Relaxed structures: amorphous Hf2Tm2O7 on GaN

The learned potential PET-MAD made the insulator by melting and quenching. DFT then relaxed each cell, the stacks only partly.

A periodic stack with two interfaces, and hydrogen caps where the channel is cut (Ga120H18Hf18N120O72Tm18), relaxed in r2SCAN:
366
Lattice="9.5674 5.5237 0 -9.5674 5.5237 0 0 0 44.6419" pbc="T T T"
Ga -1.608 2.724 0.032
Ga 6.404 5.51 0.027
Ga -1.59 8.284 0.025
Ga -3.19 5.467 0.051
Ga 3.172 5.468 0.065
Ga 4.751 8.229 0.125
N 0.031 1.808 0.597
N 1.561 4.548 0.624
N 4.799 4.588 0.642
N -6.355 7.346 0.617
N -0.017 7.326 0.632
N -3.196 7.357 0.59
N 1.643 10.084 0.599
N -4.793 4.568 0.681
N -1.585 4.576 0.666
N 3.143 7.303 0.685
N 6.381 7.333 0.69
N -1.54 10.115 0.657
Ga 0.007 1.838 2.573
Ga -7.962 4.597 2.568
Ga -4.791 4.604 2.607
Ga -1.591 4.602 2.599
Ga 1.583 4.593 2.584
Ga 4.788 4.599 2.592
Ga -6.375 7.363 2.571
Ga -3.193 7.368 2.573
Ga -0.001 7.358 2.585
Ga 3.177 7.358 2.615
Ga 6.382 7.36 2.615
Ga -1.583 10.128 2.598
N 0 0 3.237
N -4.784 2.762 3.237
N -1.595 2.762 3.237
N 1.595 2.762 3.237
N 4.784 2.762 3.237
N -6.378 5.524 3.237
N -3.189 5.524 3.237
N 0 5.524 3.237
N 3.189 5.524 3.237
N 6.378 5.524 3.237
N -1.595 8.286 3.237
N 1.595 8.286 3.237
Ga 0 0 5.194
Ga -4.784 2.762 5.194
Ga -1.595 2.762 5.194
Ga 1.595 2.762 5.194
Ga 4.784 2.762 5.194
Ga -6.378 5.524 5.194
Ga -3.189 5.524 5.194
Ga 0 5.524 5.194
Ga 3.189 5.524 5.194
Ga 6.378 5.524 5.194
Ga -1.595 8.286 5.194
Ga 1.595 8.286 5.194
N -3.189 1.841 5.835
N 0 1.841 5.835
N 3.189 1.841 5.835
N -7.973 4.603 5.835
N -4.784 4.603 5.835
N -1.595 4.603 5.835
N 1.595 4.603 5.835
N 4.784 4.603 5.835
N 7.973 4.603 5.835
N -3.189 7.365 5.835
N 0 7.365 5.835
N 3.189 7.365 5.835
Ga -3.189 1.841 7.792
Ga 0 1.841 7.792
Ga 3.189 1.841 7.792
Ga -7.973 4.603 7.792
Ga -4.784 4.603 7.792
Ga -1.595 4.603 7.792
Ga 1.595 4.603 7.792
Ga 4.784 4.603 7.792
Ga 7.973 4.603 7.792
Ga -3.189 7.365 7.792
Ga 0 7.365 7.792
Ga 3.189 7.365 7.792
N 0 0 8.432
N -4.784 2.762 8.432
N -1.595 2.762 8.432
N 1.595 2.762 8.432
N 4.784 2.762 8.432
N -6.378 5.524 8.432
N -3.189 5.524 8.432
N 0 5.524 8.432
N 3.189 5.524 8.432
N 6.378 5.524 8.432
N -1.595 8.286 8.432
N 1.595 8.286 8.432
Ga 0 0 10.389
Ga -4.784 2.762 10.389
Ga -1.595 2.762 10.389
Ga 1.595 2.762 10.389
Ga 4.784 2.762 10.389
Ga -6.378 5.524 10.389
Ga -3.189 5.524 10.389
Ga 0 5.524 10.389
Ga 3.189 5.524 10.389
Ga 6.378 5.524 10.389
Ga -1.595 8.286 10.389
Ga 1.595 8.286 10.389
N -3.189 1.841 11.029
N 0 1.841 11.029
N 3.189 1.841 11.029
N -7.973 4.603 11.029
N -4.784 4.603 11.029
N -1.595 4.603 11.029
N 1.595 4.603 11.029
N 4.784 4.603 11.029
N 7.973 4.603 11.029
N -3.189 7.365 11.029
N 0 7.365 11.029
N 3.189 7.365 11.029
H -3.189 1.841 12.049
H 0 1.841 12.049
H 3.189 1.841 12.049
H -7.973 4.603 12.049
H -1.595 4.603 12.049
H 4.784 4.603 12.049
H -3.189 7.365 12.049
H 0 7.365 12.049
H 3.189 7.365 12.049
H -3.189 1.841 16.009
H 0 1.841 16.009
H 3.189 1.841 16.009
H -7.973 4.603 16.009
H -1.595 4.603 16.009
H 4.784 4.603 16.009
H -3.189 7.365 16.009
H 0 7.365 16.009
H 3.189 7.365 16.009
N -3.189 1.841 17.029
N 0 1.841 17.029
N 3.189 1.841 17.029
N -7.973 4.603 17.029
N -4.784 4.603 17.029
N -1.595 4.603 17.029
N 1.595 4.603 17.029
N 4.784 4.603 17.029
N 7.973 4.603 17.029
N -3.189 7.365 17.029
N 0 7.365 17.029
N 3.189 7.365 17.029
Ga 0 0 17.669
Ga -4.784 2.762 17.669
Ga -1.595 2.762 17.669
Ga 1.595 2.762 17.669
Ga 4.784 2.762 17.669
Ga -6.378 5.524 17.669
Ga -3.189 5.524 17.669
Ga 0 5.524 17.669
Ga 3.189 5.524 17.669
Ga 6.378 5.524 17.669
Ga -1.595 8.286 17.669
Ga 1.595 8.286 17.669
N 0 0 19.626
N -4.784 2.762 19.626
N -1.595 2.762 19.626
N 1.595 2.762 19.626
N 4.784 2.762 19.626
N -6.378 5.524 19.626
N -3.189 5.524 19.626
N 0 5.524 19.626
N 3.189 5.524 19.626
N 6.378 5.524 19.626
N -1.595 8.286 19.626
N 1.595 8.286 19.626
Ga -3.189 1.841 20.266
Ga 0 1.841 20.266
Ga 3.189 1.841 20.266
Ga -7.973 4.603 20.266
Ga -4.784 4.603 20.266
Ga -1.595 4.603 20.266
Ga 1.595 4.603 20.266
Ga 4.784 4.603 20.266
Ga 7.973 4.603 20.266
Ga -3.189 7.365 20.266
Ga 0 7.365 20.266
Ga 3.189 7.365 20.266
N -3.189 1.841 22.223
N 0 1.841 22.223
N 3.189 1.841 22.223
N -7.973 4.603 22.223
N -4.784 4.603 22.223
N -1.595 4.603 22.223
N 1.595 4.603 22.223
N 4.784 4.603 22.223
N 7.973 4.603 22.223
N -3.189 7.365 22.223
N 0 7.365 22.223
N 3.189 7.365 22.223
Ga 0 0 22.863
Ga -4.784 2.762 22.863
Ga -1.595 2.762 22.863
Ga 1.595 2.762 22.863
Ga 4.784 2.762 22.863
Ga -6.378 5.524 22.863
Ga -3.189 5.524 22.863
Ga 0 5.524 22.863
Ga 3.189 5.524 22.863
Ga 6.378 5.524 22.863
Ga -1.595 8.286 22.863
Ga 1.595 8.286 22.863
N 0 0 24.82
N -4.784 2.762 24.82
N -1.595 2.762 24.82
N 1.595 2.762 24.82
N 4.784 2.762 24.82
N -6.378 5.524 24.82
N -3.189 5.524 24.82
N 0 5.524 24.82
N 3.189 5.524 24.82
N 6.378 5.524 24.82
N -1.595 8.286 24.82
N 1.595 8.286 24.82
Ga 4.789 4.604 25.448
Ga -3.197 7.369 25.448
Ga -3.195 1.847 25.481
Ga -0.002 1.838 25.483
Ga 3.19 1.843 25.463
Ga -4.781 4.606 25.498
Ga -1.594 4.601 25.455
Ga 1.594 4.606 25.451
Ga 7.974 4.617 25.463
Ga 0.006 7.371 25.462
Ga 3.189 7.387 25.469
Ga 1.589 10.128 25.494
N 0.004 1.848 27.44
N -3.207 1.866 27.434
N 3.185 1.867 27.405
N -1.577 4.611 27.39
N 1.603 4.641 27.403
N 4.784 4.631 27.391
N 7.959 4.656 27.417
N -3.223 7.406 27.383
N -0.019 7.397 27.406
N 3.183 7.445 27.405
N -7.997 4.629 27.454
N -4.763 4.644 27.481
Ga 1.6 2.795 28.028
Ga 4.759 2.807 28.031
Ga -3.123 5.566 28.047
Ga 0 5.553 28.002
Ga 3.197 5.597 27.951
Ga -1.627 8.324 27.961
Ga -0.019 0.014 28.121
Ga -4.784 2.798 28.117
Ga -1.589 2.782 28.074
Ga -6.4 5.546 28.078
Ga 6.355 5.555 28.052
Ga 1.561 8.315 28.14
O 3.394 5.742 29.773
O -2.872 5.894 29.85
O -1.683 8.433 29.804
O -1.696 2.752 29.881
O 1.556 2.856 29.872
O 4.678 2.916 29.927
O -0.017 5.581 29.86
O -6.428 5.733 29.909
O 1.605 8.214 29.945
O 6.307 5.478 29.952
O 9.432 5.468 30.023
O 4.819 8.244 30
Tm -4.684 6.531 30.891
Hf -1.323 6.799 31.016
Tm 3.114 7.432 31.045
Tm 1.468 1.027 31.119
Hf -3.046 2.117 31.127
Hf 4.492 4.618 31.102
Hf 7.883 4.585 31.077
Hf 0.908 4.283 31.218
O 2.657 4.738 32.023
O 4.872 6.46 32.102
O 0.423 2.65 32.176
O 6.088 4.012 32.223
O -0.857 8.611 32.195
O 7.686 6.262 32.306
O -2.933 6.671 32.271
O -0.265 5.604 32.398
O -6.243 6.826 32.37
O -3.075 3.419 32.537
O -8.446 5.635 33.526
Tm -2.461 5.02 33.724
Tm 6.036 5.844 33.892
Tm -3.131 8.153 33.939
Tm 0.142 9.19 34.029
Tm -0.176 2.13 34.09
O 1.664 7.679 34.107
Hf -6.662 6.446 34.253
O -4.483 6.38 34.501
O -0.703 4.069 34.611
Tm 0.392 5.89 34.562
O -1.353 7 34.641
O -1.916 9.87 34.646
O 4.927 4.156 34.671
O 1.894 2.506 34.852
O -1.881 1.315 35.331
O 4.912 7.17 35.428
O -3.405 4.248 35.462
O -6.51 4.793 35.657
Tm 2.929 7.754 35.822
Tm 3.324 3.905 35.906
O 0.212 9.487 36.216
O 2.006 5.752 36.347
Hf -3.087 2.541 36.446
Hf -4.688 5.517 36.388
Hf 8.09 5.059 36.506
O -5.631 7.44 36.494
O -0.147 0.581 37.649
Tm -7.959 4.874 37.596
O -1.623 3.326 37.701
O -4.147 3.873 37.815
O 6.482 6.388 37.784
O -2.416 9.361 37.776
O -3.424 6.547 37.919
O 2.661 8.461 37.864
O 4.079 4.033 37.996
O -5.987 5.701 38.143
O -0.712 6.101 38.346
Hf -5.206 7.573 38.525
Tm 1.407 5.687 38.691
Hf -2.398 4.819 38.863
Hf -1.801 7.799 38.97
Tm -1.274 1.652 39.113
Hf 5.676 4.962 39.072
Hf -5.66 3.868 39.261
O -3.701 8.436 39.785
O -7.396 4.712 40.038
O 1.572 4.191 40.235
O -4.149 5.001 40.21
O 7.234 5.598 40.2
O -1.788 3.523 40.274
O 1.427 6.949 40.339
O 4.663 7.957 40.333
O -0.729 8.825 40.303
O 4.205 5.221 40.444
O -6.144 7.404 40.417
O -1.966 6.472 40.532
O 0.252 1.527 40.581
Hf -7.684 6.135 41.404
Hf 3.24 3.77 41.518
Tm -4.003 6.753 41.539
Tm -0.046 3.497 41.623
Tm 3.26 7.022 41.67
Hf -0.069 7.234 41.673
Tm -3.451 3.444 41.801
Hf 8.141 4.75 41.802
O 1.729 2.67 42.67
O 4.69 2.851 42.714
O -9.314 5.401 42.72
O -0.107 5.488 42.716
O -6.291 5.656 42.738
O 1.483 7.933 42.788
O -1.449 8.4 42.778
O -1.664 2.789 42.858
O -3.326 5.313 42.881
O 3.049 5.252 42.868
O 6.703 5.379 42.886
O 4.612 8.048 42.972
Ga 1.633 2.715 44.593
Ga 4.779 2.774 44.583
Ga -9.503 5.488 44.63
Ga -6.325 5.498 44.573
Ga -0.022 5.488 44.611
Ga 1.587 8.233 44.622

A periodic stack with two interfaces, and hydrogen caps where the channel is cut (Ga120H18Hf18N120O72Tm18), relaxed in r2SCAN:
366
Lattice="9.5674 5.5237 0 -9.5674 5.5237 0 0 0 44.4215" pbc="T T T"
Ga -1.516 2.764 0.003
Ga -6.335 5.527 0.001
Ga 0 5.501 0.036
Ga -4.753 8.289 0.039
Ga 1.628 8.269 0.038
Ga -4.778 2.785 0.053
Ga 3.276 5.522 0.151
N -3.138 1.846 0.616
N 0.045 1.827 0.63
N -7.95 4.595 0.641
N -6.343 7.368 0.641
N -3.146 7.352 0.63
N 0.018 7.357 0.638
N -1.546 10.142 0.614
N -4.739 4.626 0.653
N -1.573 4.576 0.66
N 1.63 4.607 0.654
N 4.871 4.592 0.694
N 3.218 7.381 0.7
Ga -3.179 1.841 2.579
Ga 0.005 1.837 2.583
Ga 3.193 1.842 2.588
Ga -7.973 4.605 2.587
Ga -4.777 4.612 2.593
Ga -1.596 4.599 2.602
Ga 1.594 4.6 2.598
Ga 4.803 4.599 2.623
Ga 7.981 4.607 2.575
Ga -3.182 7.362 2.58
Ga 0 7.367 2.59
Ga 3.191 7.374 2.626
N 0 0 3.237
N -4.784 2.762 3.237
N -1.595 2.762 3.237
N 1.595 2.762 3.237
N 4.784 2.762 3.237
N -6.378 5.524 3.237
N -3.189 5.524 3.237
N 0 5.524 3.237
N 3.189 5.524 3.237
N 6.378 5.524 3.237
N -1.595 8.286 3.237
N 1.595 8.286 3.237
Ga 0 0 5.194
Ga -4.784 2.762 5.194
Ga -1.595 2.762 5.194
Ga 1.595 2.762 5.194
Ga 4.784 2.762 5.194
Ga -6.378 5.524 5.194
Ga -3.189 5.524 5.194
Ga 0 5.524 5.194
Ga 3.189 5.524 5.194
Ga 6.378 5.524 5.194
Ga -1.595 8.286 5.194
Ga 1.595 8.286 5.194
N -3.189 1.841 5.835
N 0 1.841 5.835
N 3.189 1.841 5.835
N -7.973 4.603 5.835
N -4.784 4.603 5.835
N -1.595 4.603 5.835
N 1.595 4.603 5.835
N 4.784 4.603 5.835
N 7.973 4.603 5.835
N -3.189 7.365 5.835
N 0 7.365 5.835
N 3.189 7.365 5.835
Ga -3.189 1.841 7.792
Ga 0 1.841 7.792
Ga 3.189 1.841 7.792
Ga -7.973 4.603 7.792
Ga -4.784 4.603 7.792
Ga -1.595 4.603 7.792
Ga 1.595 4.603 7.792
Ga 4.784 4.603 7.792
Ga 7.973 4.603 7.792
Ga -3.189 7.365 7.792
Ga 0 7.365 7.792
Ga 3.189 7.365 7.792
N 0 0 8.432
N -4.784 2.762 8.432
N -1.595 2.762 8.432
N 1.595 2.762 8.432
N 4.784 2.762 8.432
N -6.378 5.524 8.432
N -3.189 5.524 8.432
N 0 5.524 8.432
N 3.189 5.524 8.432
N 6.378 5.524 8.432
N -1.595 8.286 8.432
N 1.595 8.286 8.432
Ga 0 0 10.389
Ga -4.784 2.762 10.389
Ga -1.595 2.762 10.389
Ga 1.595 2.762 10.389
Ga 4.784 2.762 10.389
Ga -6.378 5.524 10.389
Ga -3.189 5.524 10.389
Ga 0 5.524 10.389
Ga 3.189 5.524 10.389
Ga 6.378 5.524 10.389
Ga -1.595 8.286 10.389
Ga 1.595 8.286 10.389
N -3.189 1.841 11.029
N 0 1.841 11.029
N 3.189 1.841 11.029
N -7.973 4.603 11.029
N -4.784 4.603 11.029
N -1.595 4.603 11.029
N 1.595 4.603 11.029
N 4.784 4.603 11.029
N 7.973 4.603 11.029
N -3.189 7.365 11.029
N 0 7.365 11.029
N 3.189 7.365 11.029
H -3.189 1.841 12.049
H 0 1.841 12.049
H 3.189 1.841 12.049
H -7.973 4.603 12.049
H -1.595 4.603 12.049
H 4.784 4.603 12.049
H -3.189 7.365 12.049
H 0 7.365 12.049
H 3.189 7.365 12.049
H -3.189 1.841 16.009
H 0 1.841 16.009
H 3.189 1.841 16.009
H -7.973 4.603 16.009
H -1.595 4.603 16.009
H 4.784 4.603 16.009
H -3.189 7.365 16.009
H 0 7.365 16.009
H 3.189 7.365 16.009
N -3.189 1.841 17.029
N 0 1.841 17.029
N 3.189 1.841 17.029
N -7.973 4.603 17.029
N -4.784 4.603 17.029
N -1.595 4.603 17.029
N 1.595 4.603 17.029
N 4.784 4.603 17.029
N 7.973 4.603 17.029
N -3.189 7.365 17.029
N 0 7.365 17.029
N 3.189 7.365 17.029
Ga 0 0 17.669
Ga -4.784 2.762 17.669
Ga -1.595 2.762 17.669
Ga 1.595 2.762 17.669
Ga 4.784 2.762 17.669
Ga -6.378 5.524 17.669
Ga -3.189 5.524 17.669
Ga 0 5.524 17.669
Ga 3.189 5.524 17.669
Ga 6.378 5.524 17.669
Ga -1.595 8.286 17.669
Ga 1.595 8.286 17.669
N 0 0 19.626
N -4.784 2.762 19.626
N -1.595 2.762 19.626
N 1.595 2.762 19.626
N 4.784 2.762 19.626
N -6.378 5.524 19.626
N -3.189 5.524 19.626
N 0 5.524 19.626
N 3.189 5.524 19.626
N 6.378 5.524 19.626
N -1.595 8.286 19.626
N 1.595 8.286 19.626
Ga -3.189 1.841 20.266
Ga 0 1.841 20.266
Ga 3.189 1.841 20.266
Ga -7.973 4.603 20.266
Ga -4.784 4.603 20.266
Ga -1.595 4.603 20.266
Ga 1.595 4.603 20.266
Ga 4.784 4.603 20.266
Ga 7.973 4.603 20.266
Ga -3.189 7.365 20.266
Ga 0 7.365 20.266
Ga 3.189 7.365 20.266
N -3.189 1.841 22.223
N 0 1.841 22.223
N 3.189 1.841 22.223
N -7.973 4.603 22.223
N -4.784 4.603 22.223
N -1.595 4.603 22.223
N 1.595 4.603 22.223
N 4.784 4.603 22.223
N 7.973 4.603 22.223
N -3.189 7.365 22.223
N 0 7.365 22.223
N 3.189 7.365 22.223
Ga 0 0 22.863
Ga -4.784 2.762 22.863
Ga -1.595 2.762 22.863
Ga 1.595 2.762 22.863
Ga 4.784 2.762 22.863
Ga -6.378 5.524 22.863
Ga -3.189 5.524 22.863
Ga 0 5.524 22.863
Ga 3.189 5.524 22.863
Ga 6.378 5.524 22.863
Ga -1.595 8.286 22.863
Ga 1.595 8.286 22.863
N 0 0 24.82
N -4.784 2.762 24.82
N -1.595 2.762 24.82
N 1.595 2.762 24.82
N 4.784 2.762 24.82
N -6.378 5.524 24.82
N -3.189 5.524 24.82
N 0 5.524 24.82
N 3.189 5.524 24.82
N 6.378 5.524 24.82
N -1.595 8.286 24.82
N 1.595 8.286 24.82
Ga -1.6 4.602 25.448
Ga -0.01 1.834 25.467
Ga 3.193 1.849 25.457
Ga -4.787 4.596 25.494
Ga 1.59 4.609 25.451
Ga 4.787 4.591 25.457
Ga 7.969 4.607 25.468
Ga -3.205 7.363 25.475
Ga 0.006 7.376 25.457
Ga 3.189 7.376 25.463
Ga 6.367 7.361 25.454
Ga 1.583 10.129 25.472
N -0.055 1.828 27.426
N 3.15 1.868 27.393
N -1.628 4.593 27.384
N 1.556 4.625 27.414
N 4.765 4.56 27.386
N 7.926 4.589 27.414
N -3.252 7.339 27.431
N 6.325 7.341 27.381
N -0.006 7.392 27.401
N 3.17 7.378 27.399
N 1.542 10.141 27.411
N -4.821 4.581 27.486
Ga -1.673 2.748 28.006
Ga 1.536 2.771 27.962
Ga -0.06 5.55 27.986
Ga 3.201 5.527 27.958
Ga 6.326 5.511 28.037
Ga -6.434 5.551 28.004
Ga -1.636 8.263 27.983
Ga 4.74 2.756 28.146
Ga -3.211 5.505 28.067
Ga 9.508 5.501 28.108
Ga 4.754 8.234 28.116
Ga 1.592 8.305 28.088
O -1.872 2.709 29.838
O 3.309 5.578 29.781
O -0.154 5.706 29.836
O -6.676 5.807 29.818
O -1.756 8.125 29.822
O 1.403 2.879 29.861
O -2.99 5.365 29.925
O 6.173 5.417 29.872
O 9.244 5.524 29.936
O 1.826 8.485 29.89
O 4.473 2.661 29.977
O 4.95 8.043 29.976
Hf 2.884 2.079 30.959
Tm 1.622 5.157 30.96
Hf -1.602 6.521 31.011
Tm -0.338 1.879 31.09
Hf -3.239 3.633 31.123
Tm 7.649 4.431 31.068
Hf -7.214 4.338 31.168
Hf 4.741 6.224 31.164
O -5.356 4.293 31.901
O -7.89 6.235 32.01
O -1.368 3.515 32.177
O 2.17 3.476 32.248
O 3.095 6.004 32.325
O 5.85 7.555 32.428
O -1.624 8.165 32.395
O 5.858 4.901 32.457
O -2.882 5.584 32.477
O 0.059 5.984 32.47
O 8.34 5.988 32.499
O 1.179 9.202 32.689
Hf -1.231 4.803 33.764
Tm -4.625 4.921 33.797
Tm -9.094 5.537 33.777
Hf 0.184 7.762 33.769
Hf 6.56 6.216 33.867
Tm 2.197 4.809 33.997
Tm -3.078 8.008 34.038
O -1.439 6.713 34.609
O -4.787 6.856 34.551
O -2.812 4.07 34.726
O 1.705 6.879 34.708
O 0.215 3.874 34.803
O -0.205 9.334 34.926
O -1.275 0.988 35.053
O 1.518 1.27 35.147
O 6.476 4.368 35.108
O 3.552 3.923 35.243
O 5.011 6.622 35.186
O -5.307 3.943 35.572
Tm 3.072 7.747 36.069
Hf 0.083 2.257 36.178
Tm -6.216 7.372 36.27
Hf 4.833 4.907 36.443
Tm -1.382 10.201 36.513
Hf -3.498 3.893 36.595
O -1.822 2.79 37.247
O 1.606 2.896 37.286
O 4.842 3.083 37.363
O 3.342 5.991 37.397
O 0.097 0.423 37.469
O -3.498 5.524 37.626
O 6.482 5.613 37.64
O -1.501 8.448 37.678
O 1.687 8.559 37.661
O 0.147 5.802 37.76
O -6.337 5.73 37.877
O -4.498 2.769 38.001
Hf -8.044 4.98 38.511
Tm -3.268 7.62 38.52
Tm 1.564 4.56 38.614
Hf -2.712 1.691 38.73
Hf -0.025 7.479 38.687
Tm 3.453 7.165 39.232
Tm -4.787 4.819 39.315
O 1.44 6.847 39.893
O 0.257 9.412 39.947
O -6.52 3.77 40.005
O 3.091 5.05 40.113
O -1.56 6.758 40.062
O -2.989 3.497 40.172
O 0.277 3.662 40.182
O -8.032 6.155 40.248
O -4.321 6.631 40.152
O 5.353 6.602 40.176
O -1.487 1.126 40.276
O -3.167 9.069 40.31
Tm -1.387 4.8 41.061
Tm -1.418 10.064 41.134
Hf 0.392 1.947 41.254
Tm 4.745 4.645 41.308
Hf -3.189 7.374 41.626
Hf 1.879 9.917 41.55
Hf -3.196 2.062 41.692
Tm 1.738 6.072 41.784
O -1.413 2.751 42.498
O -9.417 5.48 42.474
O 6.507 5.646 42.507
O 1.55 2.672 42.599
O -6.424 5.325 42.63
O -0.034 5.414 42.626
O -2.891 5.605 42.554
O 1.658 8.168 42.588
O -4.613 8.368 42.615
O -1.656 8.432 42.565
O -4.644 2.797 42.664
O 3.489 5.541 42.775
Ga 1.646 2.767 44.402
Ga -9.513 5.523 44.384
Ga -3.14 5.501 44.405
Ga 6.425 5.521 44.408
Ga -1.553 8.295 44.404
